Relaxed structures from a DFT study of pyridine adsorbed on bare cubic TaN(100), distorted

They can include metastable forms and reference structures, such as a clean host or a free molecule. Learned potentials proposed many of the starting structures, and made any amorphous part.

A slab (C5H5N49Ta48), relaxed in r2SCAN+rVV10 with the first 32 atoms held:
107
Lattice="12.4087 0 0 0 12.4087 0 0 0 26" pbc="T T F"
N 0 0 5
N 3.102 0 5
N 6.204 0 5
N 9.306 0 5
Ta 1.551 1.551 5
Ta 4.653 1.551 5
Ta 7.755 1.551 5
Ta 10.858 1.551 5
N 0 3.102 5
N 3.102 3.102 5
N 6.204 3.102 5
N 9.306 3.102 5
Ta 1.551 4.653 5
Ta 4.653 4.653 5
Ta 7.755 4.653 5
Ta 10.858 4.653 5
N 0 6.204 5
N 3.102 6.204 5
N 6.204 6.204 5
N 9.306 6.204 5
Ta 1.551 7.755 5
Ta 4.653 7.755 5
Ta 7.755 7.755 5
Ta 10.858 7.755 5
N 0 9.306 5
N 3.102 9.306 5
N 6.204 9.306 5
N 9.306 9.306 5
Ta 1.551 10.858 5
Ta 4.653 10.858 5
Ta 7.755 10.858 5
Ta 10.858 10.858 5
Ta 9.155 0.002 7.122
N 4.656 1.383 7.139
N 10.864 1.382 7.121
N 1.549 1.744 7.081
N 7.779 1.739 7.132
Ta 3.295 3.107 7.066
Ta 9.482 3.112 7.124
N 1.56 4.481 7.086
N 7.771 4.478 7.127
N 4.657 4.835 7.112
N 10.86 4.849 7.112
Ta 9.15 6.208 7.118
N 4.646 7.563 7.13
N 10.849 7.586 7.135
N 1.622 7.939 7.109
N 7.784 7.934 7.133
Ta 3.314 9.313 7.126
Ta 9.494 9.313 7.109
N 1.622 10.691 7.118
N 7.781 10.683 7.121
N 10.855 11.043 7.147
N 4.653 11.059 7.123
Ta 0.151 0.003 7.239
Ta 2.922 0.031 7.163
Ta 0.152 6.213 7.217
Ta 2.909 6.189 7.16
Ta 6.091 9.305 7.227
Ta 12.346 9.317 7.212
Ta 6.332 0.019 7.258
Ta 6.056 3.099 7.289
Ta 12.314 3.126 7.279
Ta 6.326 6.192 7.268
Ta 7.69 1.47 9.218
Ta 10.95 1.611 9.218
N 3.092 3.105 9.162
Ta 10.947 4.584 9.21
Ta 7.682 4.743 9.219
Ta 7.666 7.715 9.225
Ta 1.446 7.818 9.22
Ta 4.758 7.803 9.225
Ta 10.996 7.856 9.236
Ta 1.444 10.783 9.234
Ta 4.754 10.794 9.219
Ta 11.001 10.759 9.248
Ta 7.682 10.894 9.213
Ta 1.526 1.544 9.256
Ta 1.488 4.629 9.34
Ta 4.717 4.57 9.298
N 3.096 6.246 9.319
N 3.109 12.366 9.332
Ta 4.755 1.604 9.382
N 9.336 3.099 9.377
N 9.309 6.222 9.365
N 3.13 9.304 9.404
N 9.33 9.308 9.366
N 9.318 12.397 9.371
N -0.001 3.084 9.631
N 6.366 3.105 9.593
N 12.376 6.217 9.591
N 12.383 12.395 9.612
N 6.149 6.205 9.683
N 6.273 9.309 9.683
N 6.167 12.389 9.654
N 0.028 9.302 9.924
N 4.198 2.075 11.397
C 2.099 4.149 11.522
C 2.855 1.763 11.677
C 4.493 3.43 11.656
C 3.554 4.426 11.702
C 1.859 2.696 11.764
H 2.663 0.726 11.937
H 5.52 3.631 11.941
H 0.894 2.379 12.149
H 3.867 5.404 12.058
H 1.49 4.773 12.183

A slab (C5H5N49Ta48), relaxed in r2SCAN+rVV10 with the first 32 atoms held:
107
Lattice="12.4087 0 0 0 12.4087 0 0 0 26" pbc="T T F"
N 0 0 5
N 3.102 0 5
N 6.204 0 5
N 9.306 0 5
Ta 1.551 1.551 5
Ta 4.653 1.551 5
Ta 7.755 1.551 5
Ta 10.858 1.551 5
N 0 3.102 5
N 3.102 3.102 5
N 6.204 3.102 5
N 9.306 3.102 5
Ta 1.551 4.653 5
Ta 4.653 4.653 5
Ta 7.755 4.653 5
Ta 10.858 4.653 5
N 0 6.204 5
N 3.102 6.204 5
N 6.204 6.204 5
N 9.306 6.204 5
Ta 1.551 7.755 5
Ta 4.653 7.755 5
Ta 7.755 7.755 5
Ta 10.858 7.755 5
N 0 9.306 5
N 3.102 9.306 5
N 6.204 9.306 5
N 9.306 9.306 5
Ta 1.551 10.858 5
Ta 4.653 10.858 5
Ta 7.755 10.858 5
Ta 10.858 10.858 5
Ta 9.154 0.015 7.113
N 4.594 1.371 7.106
N 10.853 1.381 7.144
N 1.601 1.746 7.103
N 7.762 1.731 7.149
Ta 9.459 3.101 7.116
N 1.609 4.483 7.112
N 7.778 4.477 7.128
N 10.847 4.828 7.144
N 4.639 4.86 7.097
Ta 9.168 6.212 7.121
N 4.668 7.553 7.07
N 10.855 7.584 7.143
N 1.59 7.939 7.101
N 7.756 7.935 7.133
Ta 9.455 9.303 7.112
N 1.601 10.667 7.106
N 7.769 10.696 7.144
N 4.589 11.036 7.099
N 10.84 11.032 7.139
Ta 0.143 0.001 7.187
Ta 2.875 0.002 7.157
Ta 6.282 0.008 7.221
Ta 3.314 3.121 7.151
Ta 6.066 3.104 7.21
Ta 12.329 3.108 7.227
Ta 0.158 6.203 7.189
Ta 2.914 6.22 7.168
Ta 3.319 9.273 7.178
Ta 6.047 9.308 7.223
Ta 12.323 9.309 7.228
Ta 6.325 6.21 7.268
Ta 7.635 1.44 9.248
Ta 4.78 1.48 9.228
Ta 1.444 1.639 9.223
Ta 10.992 1.669 9.243
Ta 10.991 4.54 9.242
Ta 1.427 4.57 9.227
Ta 4.761 4.614 9.207
Ta 7.673 4.739 9.222
Ta 7.661 7.645 9.225
Ta 1.415 7.839 9.221
Ta 10.981 7.873 9.241
Ta 10.982 10.748 9.238
Ta 1.433 10.776 9.225
Ta 4.772 10.967 9.215
Ta 7.627 10.981 9.241
N 9.302 0 9.346
N 3.061 6.198 9.329
Ta 4.706 7.774 9.314
N 9.32 9.311 9.349
N 3.07 0.009 9.354
N 3.143 3.088 9.398
N 9.323 3.098 9.359
N 9.316 6.207 9.36
N 3.108 9.35 9.376
N 12.38 0.006 9.541
N 12.384 6.204 9.539
N 6.266 9.328 9.532
N 6.257 3.091 9.593
N 6.151 6.174 9.676
N 0.023 3.101 9.935
N 0.015 9.312 9.927
N 6.188 0.005 9.951
N 4.538 7.861 11.539
H 3.701 5.971 11.624
H 5.372 9.749 11.705
C 4.005 6.821 12.222
C 4.903 8.945 12.259
C 3.824 6.833 13.591
C 4.739 9.033 13.627
H 3.392 5.965 14.071
H 5.054 9.934 14.136
C 4.19 7.959 14.32
H 4.055 7.998 15.393

A slab (C5H5N49Ta48), relaxed in rev-vdW-DF2 with the first 32 atoms held:
107
Lattice="12.4534 0 0 0 12.4534 0 0 0 26.0936" pbc="T T F"
N 0 0 5.018
N 3.113 0 5.018
N 6.226 0 5.018
N 9.339 0 5.018
Ta 1.557 1.557 5.018
Ta 4.67 1.557 5.018
Ta 7.783 1.557 5.018
Ta 10.897 1.557 5.018
N 0 3.113 5.018
N 3.113 3.113 5.018
N 6.226 3.113 5.018
N 9.339 3.113 5.018
Ta 1.557 4.67 5.018
Ta 4.67 4.67 5.018
Ta 7.783 4.67 5.018
Ta 10.897 4.67 5.018
N 0 6.226 5.018
N 3.113 6.226 5.018
N 6.226 6.226 5.018
N 9.339 6.226 5.018
Ta 1.557 7.783 5.018
Ta 4.67 7.783 5.018
Ta 7.783 7.783 5.018
Ta 10.897 7.783 5.018
N 0 9.339 5.018
N 3.113 9.339 5.018
N 6.226 9.339 5.018
N 9.339 9.339 5.018
Ta 1.557 10.897 5.018
Ta 4.67 10.897 5.018
Ta 7.783 10.897 5.018
Ta 10.897 10.897 5.018
N 4.684 1.399 7.149
N 1.558 1.725 7.125
Ta 3.282 3.121 7.105
N 1.562 4.515 7.12
N 4.691 4.84 7.125
Ta 2.974 0.021 7.192
Ta 9.185 0.011 7.177
N 10.901 1.391 7.154
N 7.793 1.743 7.154
Ta 9.516 3.117 7.169
N 7.789 4.492 7.152
N 10.897 4.85 7.152
Ta 2.967 6.213 7.185
Ta 9.185 6.22 7.171
N 4.67 7.615 7.173
N 10.888 7.609 7.153
N 1.58 7.954 7.166
N 7.822 7.958 7.159
Ta 3.275 9.342 7.157
Ta 9.53 9.345 7.162
Ta 12.337 9.345 7.229
N 1.583 10.732 7.168
N 7.818 10.726 7.151
N 4.673 11.069 7.166
N 10.889 11.082 7.156
Ta 0.128 0.007 7.282
Ta 6.356 0.012 7.266
Ta 6.085 3.11 7.308
Ta 12.345 3.128 7.255
Ta 0.129 6.223 7.287
Ta 6.354 6.22 7.279
Ta 6.13 9.338 7.255
N 3.064 3.119 9.205
Ta 1.528 1.519 9.316
Ta 7.744 1.5 9.26
Ta 10.973 1.518 9.263
Ta 4.696 4.584 9.339
Ta 7.735 4.734 9.263
Ta 10.957 4.706 9.261
Ta 1.48 7.717 9.273
Ta 4.776 7.849 9.277
Ta 7.714 7.77 9.274
Ta 10.985 7.775 9.263
Ta 4.775 10.818 9.271
Ta 7.724 10.9 9.265
Ta 10.99 10.916 9.266
Ta 1.476 10.954 9.278
Ta 4.736 1.607 9.414
N 9.38 3.112 9.407
Ta 1.497 4.703 9.38
N 3.129 6.268 9.399
N 3.126 9.338 9.405
N 9.378 9.342 9.418
N 3.139 12.407 9.408
N 12.419 3.11 9.538
N 9.327 6.247 9.478
N 9.335 12.435 9.478
N 6.363 3.113 9.598
N 0.032 9.341 9.626
N 6.206 12.444 9.639
N 6.189 6.221 9.663
N 12.422 6.237 9.742
N 6.295 9.339 9.728
N 12.441 -0.001 9.757
N 4.174 2.09 11.425
C 2.072 4.168 11.572
C 2.828 1.772 11.706
C 4.477 3.45 11.679
C 3.527 4.447 11.745
C 1.823 2.71 11.789
H 2.638 0.73 11.979
H 5.509 3.65 11.979
H 3.839 5.43 12.11
H 0.853 2.392 12.183
H 1.453 4.794 12.233

A slab (C5H5N49Ta48), relaxed in vdW-DF2 with the first 32 atoms held:
107
Lattice="12.7711 0 0 0 12.7711 0 0 0 26.7592" pbc="T T F"
N 0 0 5.146
N 3.193 0 5.146
N 6.385 0 5.146
N 9.578 0 5.146
Ta 1.596 1.596 5.146
Ta 4.789 1.596 5.146
Ta 7.981 1.596 5.146
Ta 11.175 1.596 5.146
N 0 3.193 5.146
N 3.193 3.193 5.146
N 6.385 3.193 5.146
N 9.578 3.193 5.146
Ta 1.596 4.789 5.146
Ta 4.789 4.789 5.146
Ta 7.981 4.789 5.146
Ta 11.175 4.789 5.146
N 0 6.385 5.146
N 3.193 6.385 5.146
N 6.385 6.385 5.146
N 9.578 6.385 5.146
Ta 1.596 7.981 5.146
Ta 4.789 7.981 5.146
Ta 7.981 7.981 5.146
Ta 11.175 7.981 5.146
N 0 9.578 5.146
N 3.193 9.578 5.146
N 6.385 9.578 5.146
N 9.578 9.578 5.146
Ta 1.596 11.175 5.146
Ta 4.789 11.175 5.146
Ta 7.981 11.175 5.146
Ta 11.175 11.175 5.146
Ta 9.526 0.143 7.331
N 4.773 1.425 7.335
N 1.634 1.768 7.327
Ta 9.642 3.047 7.336
Ta 3.44 3.201 7.312
N 1.642 4.582 7.3
N 8.037 4.71 7.347
N 11.123 4.88 7.322
N 4.759 4.999 7.301
Ta 9.516 6.536 7.33
N 4.733 7.819 7.339
N 1.642 8.141 7.336
Ta 9.64 9.438 7.338
N 1.66 10.979 7.335
N 8.04 11.082 7.345
N 4.733 11.38 7.326
N 11.289 1.462 7.351
N 7.889 1.742 7.389
Ta 0.188 6.341 7.394
Ta 2.944 6.356 7.389
N 11.287 7.837 7.364
N 7.882 8.144 7.39
Ta 3.438 9.598 7.383
Ta 6.194 9.611 7.407
N 11.127 11.268 7.357
Ta 0.194 12.747 7.415
Ta 2.964 12.766 7.388
Ta 6.425 0.023 7.519
Ta 6.205 3.217 7.455
Ta 12.755 3.208 7.536
Ta 6.426 6.402 7.514
Ta 12.732 9.578 7.518
N 3.198 3.217 9.432
Ta 11.345 4.64 9.549
Ta 7.841 4.974 9.545
Ta 11.313 11.022 9.544
Ta 7.856 11.314 9.537
N 3.191 -0.001 9.577
Ta 7.823 1.439 9.597
Ta 1.484 1.709 9.601
Ta 11.324 1.725 9.574
N 9.652 3.198 9.58
Ta 4.902 4.855 9.58
N 3.177 6.401 9.585
N 9.55 6.417 9.596
Ta 4.938 7.84 9.563
Ta 7.829 7.855 9.581
Ta 1.441 8.084 9.552
Ta 11.299 8.115 9.556
N 3.177 9.567 9.576
N 9.596 9.587 9.607
Ta 1.437 11.031 9.559
Ta 4.954 11.341 9.562
N 9.553 12.766 9.593
Ta 4.904 1.563 9.697
N 6.515 3.215 9.773
Ta 1.516 4.641 9.761
N 12.749 6.364 9.792
N 6.405 9.594 9.773
N 12.741 12.747 9.8
N 12.666 3.171 10.304
N 6.387 6.401 10.32
N 0.004 9.563 10.293
N 6.417 12.738 10.306
N 4.35 2.175 11.75
C 4.645 3.538 12.039
C 2.227 4.216 11.989
C 3.022 1.83 12.101
C 2.011 2.748 12.247
C 3.69 4.52 12.157
H 2.861 0.783 12.333
H 5.682 3.743 12.279
H 3.991 5.492 12.534
H 1.61 4.839 12.642
H 1.069 2.423 12.671
